Relaxed crystal structures

CsLiWO4 (P2/c), relaxed in r2SCAN:
{"group": "P2/c", "cell": {"a": 6.964, "b": 6.195, "c": 5.105, "beta": 91.88}, "sites": [["W", "2e", 0, 0.1641, 0.25], ["Li", "2e", 0, 0.6256, 0.25], ["Cs", "2f", 0.5, 0.738, 0.25], ["O", "4g", 0.1467, 0.8994, 0.4515], ["O", "4g", 0.1588, 0.3568, 0.4039]]}
